Relaxed structures from a DFT study of these cases:
- tetrakis(dimethylamido)hafnium adsorbed on a full inhibitor layer of hexafluoroacetylacetone (enol) (bound by Hhfac + OH* → C5HO2F6* + H2O; 2.5 per nm²) on amorphous HfO2 with 6.7 OH per nm²
- the reaction Hf(NMe2)4 → HfC8H24N4(H)* (in which the surface's O-H bond parts, with what it took from the surface in brackets; Hf(NMe2)4 = tetrakis(dimethylamido)hafnium) at a full inhibitor layer of hexafluoroacetylacetone (enol) (bound by Hhfac + OH* → C5HO2F6* + H2O; 2.5 per nm²) on amorphous HfO2 with 6.7 OH per nm²
- the reaction O-H* + Hf(NMe2)4 → O-Hf(NMe2)3* + HNMe2 (Hf(NMe2)4 = tetrakis(dimethylamido)hafnium) at a full inhibitor layer of hexafluoroacetylacetone (enol) (bound by Hhfac + OH* → C5HO2F6* + H2O; 2.5 per nm²) on amorphous HfO2 with 6.7 OH per nm²
- the reaction [C5HF6O2]* + Hf(NMe2)4 → NMe2* + [C5HF6O2]Hf(NMe2)3* (Hf(NMe2)4 = tetrakis(dimethylamido)hafnium) at a full inhibitor layer of hexafluoroacetylacetone (enol) (bound by Hhfac + OH* → C5HO2F6* + H2O; 2.5 per nm²) on amorphous HfO2 with 6.7 OH per nm²
- tetrakis(dimethylamido)hafnium adsorbed on a full inhibitor layer of hexafluoroacetylacetone (enol) (bound by Hhfac + OH* → C5HO2F6* + H2O; 2.5 per nm²), less one molecule per cell, on amorphous HfO2 with 6.7 OH per nm²
- the reaction Hf(NMe2)4 → HfC8H24N4(H)* (in which the surface's O-H bond parts, with what it took from the surface in brackets; Hf(NMe2)4 = tetrakis(dimethylamido)hafnium) at a full inhibitor layer of hexafluoroacetylacetone (enol) (bound by Hhfac + OH* → C5HO2F6* + H2O; 2.5 per nm²), less one molecule per cell, on amorphous HfO2 with 6.7 OH per nm²
- the reaction O-H* + Hf(NMe2)4 → O-Hf(NMe2)3* + HNMe2 (Hf(NMe2)4 = tetrakis(dimethylamido)hafnium) at a full inhibitor layer of hexafluoroacetylacetone (enol) (bound by Hhfac + OH* → C5HO2F6* + H2O; 2.5 per nm²), less one molecule per cell, on amorphous HfO2 with 6.7 OH per nm²
- the reaction [C5HF6O2]* + Hf(NMe2)4 → NMe2* + [C5HF6O2]Hf(NMe2)3* (Hf(NMe2)4 = tetrakis(dimethylamido)hafnium) at a full inhibitor layer of hexafluoroacetylacetone (enol) (bound by Hhfac + OH* → C5HO2F6* + H2O; 2.5 per nm²), less one molecule per cell, on amorphous HfO2 with 6.7 OH per nm²

They can include metastable forms and reference structures, such as a clean host or a free molecule. Learned potentials proposed many of the starting structures, and made any amorphous part.

A slab (C18F12H38Hf29N4O65), relaxed in r2SCAN+rVV10 with the first 49 atoms held:
166
Lattice="11.0452 0 0 -0.3012 10.8186 0 0 0 32.5" pbc="T T F"
H 3.936 6.808 6
O 4.147 7.473 6.655
H 0.503 1.544 7.021
H 2.618 3.776 7.005
O 1.034 0.885 7.479
O 1.971 3.436 7.627
H 6.892 8.544 7.691
O 1.544 9.102 7.869
O 9.528 8.735 8.066
Hf 3.057 7.979 8.209
H 4.377 10.627 8.22
O 2.018 6.307 8.3
O 4.565 9.685 8.312
O 6.901 8.257 8.61
Hf -0.088 9.996 8.559
O 10.165 4.413 8.75
Hf 2.333 1.742 8.914
O 4.261 1.958 8.916
Hf 1.026 4.792 8.981
H 6.879 6.044 8.958
O 9.872 0.572 9.287
O 6.962 5.309 9.578
O 7.571 2.533 9.751
Hf 8.725 8.243 9.782
O 1.72 0.124 9.932
Hf 5.617 9.168 10.042
O 1.548 3.061 10.13
Hf 8.717 4.309 10.109
O 3.958 7.954 10.117
Hf 5.618 2.347 10.356
O 9.403 6.454 10.389
O 10.53 9.066 10.431
O 5.564 0.263 10.567
Hf 8.797 1.012 10.78
O 7.66 9.826 10.836
O 0.983 5.385 10.872
O 5.046 4.194 10.951
O 6.887 7.56 10.973
O 9.74 2.813 11.216
Hf 6.206 5.764 11.69
O 1.466 8.172 11.661
Hf 0.733 10.249 11.7
Hf -0.152 6.857 11.828
Hf 0.517 3.438 11.92
O 7.726 4.499 11.956
O 4.279 2.079 12.061
O 6.846 1.814 12.203
Hf 3.387 7.977 12.179
O 5.192 9.052 12.168
O 9.968 0.186 12.257
O 1.005 1.501 12.349
O 4.185 6.134 12.379
O 2.792 10.172 12.547
Hf 5.136 0.301 12.638
O 10.285 5.035 12.581
Hf 7.393 8.714 12.73
Hf 4.023 3.913 12.823
O 9.406 8.109 12.813
O 2.062 4.15 13.235
O 6.826 6.888 13.42
O 6.691 10.48 13.488
Hf 7.409 3.19 13.609
O 5.756 4.378 13.645
O 0.433 9.895 13.718
O 0.418 6.852 13.911
Hf 10.764 1.077 13.989
O -0.025 3.155 14.209
O 2.99 8.064 14.236
O 8.825 1.804 14.276
O 4.401 0.21 14.515
Hf 10.286 5.154 14.567
O 3.772 2.759 14.668
Hf 2.254 10.09 14.722
O 8.29 4.782 14.763
Hf 10.181 8.622 14.758
O 7.885 8.746 14.888
O 1.536 1.163 15.044
H 5.483 5.408 14.996
Hf 7.827 0.233 15.132
O 6.505 1.984 15.153
Hf 1.906 3.322 15.164
Hf 7.543 6.719 15.294
O 9.549 10.535 15.348
Hf 1.941 6.806 15.438
O 9.557 6.852 15.627
O 3.185 5.102 15.801
O 5.723 5.956 15.796
O 0.761 5.027 15.854
O 0.95 8.589 15.873
Hf 4.715 1.532 16.057
O 5.97 10.756 16.492
O 3.132 10.519 16.636
H 6.025 3.595 16.724
H 5.558 9.901 16.661
O 5.088 3.478 16.927
O 2.594 2.424 17.118
H 7.662 3.68 17.118
O 3.189 7.186 17.088
F -0.066 2.465 17.183
H 8.419 5.272 17.223
H 7.678 8.443 17.249
O 7.28 7.566 17.323
Hf 4.446 5.441 17.357
H 2.566 10.472 17.414
H 3.237 8.029 17.543
F 0.324 0.368 17.634
C 7.846 4.535 17.792
C 0.529 1.623 18.055
C 2.043 1.871 18.124
H 8.353 10.301 18.119
O 4.897 1.382 18.407
N 6.653 5.108 18.401
H 6.616 10.115 18.466
H 8.533 4.165 18.565
H 9.541 7.195 18.745
O 3.254 4.758 18.93
C 7.597 10.163 18.926
H 6.151 3.184 19.124
H 10.232 5.616 19.097
O 4.973 6.96 19.116
C 2.682 1.395 19.246
F 10.948 1.745 19.229
C 4.091 1.39 19.344
Hf 7.111 7.077 19.403
H 7.924 0.274 19.509
C 6.292 4.203 19.495
F 2.614 8.498 19.45
C 9.804 6.508 19.565
N 7.867 9.005 19.742
F 0.84 4.099 19.773
F 4.457 9.552 19.768
H 5.356 4.506 19.958
H 2.089 1.114 20.103
C 2.884 5.224 20.088
H 10.594 7.009 20.141
H 9.875 9.598 20.125
H 7.071 4.158 20.268
C 3.676 8.578 20.274
N 8.64 6.19 20.394
C 4.415 7.215 20.356
C 1.72 4.468 20.716
C 8.951 9.316 20.657
F 5.936 0.966 20.812
C 4.682 1.422 20.777
C 3.383 6.246 20.808
H 9.503 4.397 21.105
F 4.705 2.682 21.25
N 5.635 7.293 21.308
H 9.177 8.467 21.303
H 8.685 10.173 21.297
F 2.107 3.345 21.357
H 5.89 9.408 21.428
C 8.996 5.301 21.47
F 3.205 8.968 21.466
F 3.946 0.706 21.639
F 1.053 5.201 21.627
H 2.904 6.475 21.749
H 5.543 5.227 21.825
H 8.113 4.98 22.022
C 5.88 8.54 22.074
H 9.684 5.784 22.179
C 5.666 6.195 22.297
H 6.874 8.449 22.511
H 6.634 6.235 22.792
H 5.148 8.66 22.877
H 4.885 6.322 23.054
